Relaxed structures: Zn0.3125Cd0.6875Se/Cd0.4375Mg0.5625S0.9375Se0.0625 on InP(001)

Each layer is strained to the substrate's lattice, and an alloy is one quasirandom cell.

Bulk Cd0.4375Mg0.5625S0.9375Se0.0625, strained in its (001) plane (7 Cd, 9 Mg, 15 S and 1 Se atoms), relaxed in r2SCAN+rVV10:
32
Lattice="8.3226 0 0 0 8.3226 0 0 0 11.1156" pbc="T T T"
Cd 0.002 0.037 0.73
Cd 8.312 4.135 0.744
Mg 4.163 4.163 0.692
Cd 4.176 8.289 0.661
S 2.15 4.222 2.098
S 6.166 4.226 2.114
S 2.104 8.274 2.153
S 6.233 8.274 2.169
Cd 2.109 2.103 3.508
Cd 6.22 2.105 3.515
Mg 2.087 6.235 3.526
Mg 6.238 6.237 3.526
S 8.32 6.165 4.829
S 0.005 2.123 4.935
S 4.166 6.248 4.877
S 4.161 2.089 5
Mg 4.165 4.193 6.246
Mg 4.163 8.307 6.24
Mg 8.308 4.168 6.271
Cd 8.314 8.275 6.275
S 2.088 4.222 7.556
S 6.226 4.153 7.603
S 2.154 8.276 7.628
S 6.164 0.004 7.66
Mg 6.141 6.231 8.93
Cd 2.12 2.11 8.997
Mg 6.237 2.086 8.977
Mg 2.144 6.229 8.964
Se 8.3 6.245 10.287
S 4.239 2.133 10.425
S 8.278 2.088 10.352
S 4.154 6.161 10.36

A superlattice of the two layers (27 Cd, 12 Mg, 23 S, 25 Se and 9 Zn atoms), relaxed in r2SCAN:
96
Lattice="8.3226 0 0 0 8.3226 0 0 0 34.938" pbc="T T T"
Zn 8.29 0.008 0.704
Cd 4.201 4.197 0.71
Zn 8.288 4.179 0.695
Zn 4.19 8.315 0.695
Se 2.078 8.31 1.991
Se 6.24 0.076 2.119
Se 1.97 4.182 2.083
Se 6.355 4.082 2.217
Cd 2.072 2.055 3.618
Zn 6.265 2.053 3.613
Cd 2.057 6.278 3.654
Cd 6.259 6.27 3.706
Se 4.271 2.078 5.087
Se 8.221 2.064 5.114
Se 0.024 6.234 5.306
Se 4.131 6.236 5.269
Cd 0.016 0.054 6.812
Cd 4.135 0.058 6.801
Cd 0.02 4.083 6.824
Cd 4.139 4.094 6.811
Se 6.241 0.002 8.37
Se 6.239 4.151 8.4
Se 2.068 0.114 8.468
Se 2.081 4.028 8.498
Zn 2.057 2.052 9.98
Cd 6.277 2.061 9.992
Cd 2.054 6.246 9.971
Cd 6.277 6.253 9.976
Se 4.058 1.967 11.408
Se 0.113 2.076 11.514
Se 4.175 6.344 11.546
Se 8.316 6.236 11.649
Zn 0.015 0.037 12.938
Zn 4.171 0.04 12.925
Zn 0.013 4.115 12.938
Cd 4.178 4.107 12.937
Se 2.099 0.019 14.269
Se 6.247 0.139 14.313
Se 6.364 4.024 14.416
Se 1.982 4.144 14.371
Cd 6.253 6.273 15.814
Zn 6.27 2.054 15.898
Cd 2.081 6.276 15.893
Cd 2.091 2.05 15.953
Se 8.215 2.049 17.412
Se 4.301 2.12 17.404
Se 4.187 6.185 17.458
Se 8.306 6.268 17.46
Cd 4.19 0.001 18.99
Mg 4.186 4.148 18.993
Cd 8.3 4.152 19.013
Cd 8.305 0.006 19.076
S 2.15 4.207 20.382
S 6.171 4.219 20.431
S 2.104 8.276 20.48
S 6.226 8.27 20.531
Cd 2.092 2.109 21.843
Mg 2.099 6.215 21.827
Cd 6.229 2.112 21.865
Mg 6.224 6.217 21.857
S 0.002 6.168 23.148
S 4.159 6.237 23.206
S 0.004 2.141 23.295
S 4.154 2.087 23.331
Mg 4.169 4.186 24.576
Mg 8.31 4.197 24.622
Mg 4.167 8.3 24.565
Cd 8.306 8.273 24.617
S 2.098 4.224 25.884
S 6.218 4.16 25.937
S 6.151 0.006 26.012
S 2.16 8.275 25.962
Cd 2.112 2.115 27.334
Mg 6.206 2.107 27.327
Mg 2.175 6.224 27.287
Mg 6.139 6.221 27.279
Se 8.319 6.225 28.594
S 8.262 2.114 28.681
S 4.157 6.159 28.714
S 4.219 2.159 28.79
Cd 8.321 0.03 30.126
Cd 4.157 8.298 30.131
Mg 4.155 4.186 30.191
Cd 8.317 4.151 30.215
S 2.137 4.239 31.615
S 6.171 4.24 31.605
S 2.065 8.262 31.595
S 6.251 8.261 31.584
Cd 2.064 2.077 32.978
Cd 6.249 2.076 32.952
Mg 2.052 6.267 33.031
Mg 6.257 6.267 32.993
S 4.178 6.374 34.295
S 4.168 1.971 34.387
S 8.29 6.25 34.394
S 8.306 2.095 34.452
